Relaxed structures from a DFT study of these cases:
- P in place of one Si atom in the top plane of the Si/Ti-terminated Ti5Si3(0001) surface
- P in place of one Si atom 2.6 Å below the Si/Ti-terminated Ti5Si3(0001) surface
- P in place of one Si atom 5.1 Å below the Si/Ti-terminated Ti5Si3(0001) surface

They can include metastable forms, forms that only their symmetry keeps from distorting, and reference structures, such as a clean host or a free molecule. Many lattices were held, and may come from another functional. Learned potentials proposed many of the starting structures, and made any amorphous part.

A slab (1 P, 17 Si and 28 Ti atoms), relaxed in rev-vdW-DF2 with the first 16 atoms held:
46
Lattice="7.4436 0 0 -3.7218 6.4463 0 0 0 26.3" pbc="T T F"
Si 2.915 0 5.5
Ti 5.585 0 5.5
Ti 0.929 1.609 5.5
Si -1.458 2.524 5.5
Si 2.264 3.922 5.5
Ti -2.793 4.837 5.5
Ti 3.722 2.149 6.776
Ti 0 4.298 6.776
Ti 1.858 0 8.052
Si 4.529 0 8.052
Ti -0.929 1.609 8.052
Si 1.458 2.524 8.052
Si -2.264 3.922 8.052
Ti 2.793 4.837 8.052
Ti 3.722 2.149 9.328
Ti 0 4.298 9.328
Si 2.924 0 10.606
Ti 0.923 1.596 10.595
Si -1.461 2.531 10.6
Si 2.26 3.914 10.606
Ti -2.8 4.85 10.603
Ti 1.878 6.445 10.595
Ti 3.724 2.15 11.876
Ti -0.002 4.296 11.876
Si 4.523 0 13.145
Ti -0.921 1.596 13.149
Si 1.461 2.53 13.145
Si -2.259 3.912 13.16
Ti 2.798 4.842 13.167
Ti -1.87 6.445 13.167
Ti 3.713 2.146 14.43
Ti 0.007 4.305 14.43
Si -1.459 2.528 15.638
Si 2.955 0.004 15.709
Ti 0.923 1.581 15.687
Si 2.241 3.889 15.709
Ti -2.79 4.834 15.7
Ti 1.891 6.438 15.687
Ti 3.752 2.177 17.146
Ti -0.039 4.286 17.146
Ti -0.956 1.656 18.052
Ti 2.796 4.816 18.075
Ti -1.846 6.434 18.075
Si 1.442 2.495 18.245
P -2.311 4.004 18.212
Si 0.841 6.445 18.245

A slab (1 P, 17 Si and 28 Ti atoms), relaxed in rev-vdW-DF2 with the first 16 atoms held:
46
Lattice="7.4436 0 0 -3.7218 6.4463 0 0 0 26.3" pbc="T T F"
Si 2.915 0 5.5
Ti 5.585 0 5.5
Ti 0.929 1.609 5.5
Si -1.458 2.524 5.5
Si 2.264 3.922 5.5
Ti -2.793 4.837 5.5
Ti 3.722 2.149 6.776
Ti 0 4.298 6.776
Ti 1.858 0 8.052
Si 4.529 0 8.052
Ti -0.929 1.609 8.052
Si 1.458 2.524 8.052
Si -2.264 3.922 8.052
Ti 2.793 4.837 8.052
Ti 3.722 2.149 9.328
Ti 0 4.298 9.328
Si 2.927 0 10.616
Ti 5.605 0 10.582
Ti 0.924 1.596 10.601
Si -1.461 2.531 10.6
Si 2.261 3.915 10.6
Ti -2.798 4.85 10.601
Ti 3.72 2.157 11.877
Ti -0.002 4.29 11.877
Si 4.544 0 13.087
Ti 1.873 0 13.19
Ti -0.918 1.601 13.161
Si 1.46 2.539 13.154
Si 5.182 3.907 13.154
Ti 2.804 4.846 13.161
Ti 3.716 2.112 14.427
Ti -0.006 4.335 14.427
P 2.9 0 15.67
Ti 5.555 0 15.688
Ti 0.92 1.584 15.664
Si -1.471 2.558 15.677
Si 2.25 3.889 15.678
Ti -2.802 4.862 15.664
Ti 3.723 2.103 17.116
Ti 0.001 4.344 17.115
Ti 1.907 0 18.016
Ti -0.936 1.634 18.048
Ti 2.786 4.811 18.049
Si 1.44 2.501 18.223
Si 5.162 3.946 18.224
Si 4.6 0 18.341

A slab (1 P, 17 Si and 28 Ti atoms), relaxed in rev-vdW-DF2 with the first 16 atoms held:
46
Lattice="7.4436 0 0 -3.7218 6.4463 0 0 0 26.3" pbc="T T F"
Si 2.915 0 5.5
Ti 5.585 0 5.5
Ti 0.929 1.609 5.5
Si -1.458 2.524 5.5
Si 2.264 3.922 5.5
Ti -2.793 4.837 5.5
Ti 3.722 2.149 6.776
Ti 0 4.298 6.776
Ti 1.858 0 8.052
Si 4.529 0 8.052
Ti -0.929 1.609 8.052
Si 1.458 2.524 8.052
Si -2.264 3.922 8.052
Ti 2.793 4.837 8.052
Ti 3.722 2.149 9.328
Ti 0 4.298 9.328
Si 2.929 0.005 10.605
Ti 0.925 1.593 10.602
Si -1.45 2.512 10.554
Si 2.253 3.912 10.605
Ti -2.788 4.83 10.614
Ti 1.88 6.442 10.602
Ti 3.746 2.173 11.871
Ti -0.032 4.289 11.871
Si 1.466 2.534 13.141
P -2.283 3.954 13.121
Ti 2.805 4.846 13.142
Ti -1.877 6.44 13.142
Si 0.795 6.444 13.141
Ti -0.949 1.644 13.157
Ti 3.754 2.181 14.401
Ti -0.044 4.286 14.401
Ti -2.797 4.844 15.625
Si 2.948 0.012 15.65
Ti 5.61 0.001 15.664
Ti 0.916 1.588 15.664
Si -1.468 2.542 15.736
Si 2.238 3.899 15.65
Ti 3.703 2.145 17.113
Ti 0.013 4.313 17.113
Ti 1.875 0.007 18.033
Ti 2.778 4.826 18.033
Ti -0.95 1.645 18.09
Si -2.286 3.96 18.213
Si 4.566 0.008 18.26
Si 1.431 2.496 18.259
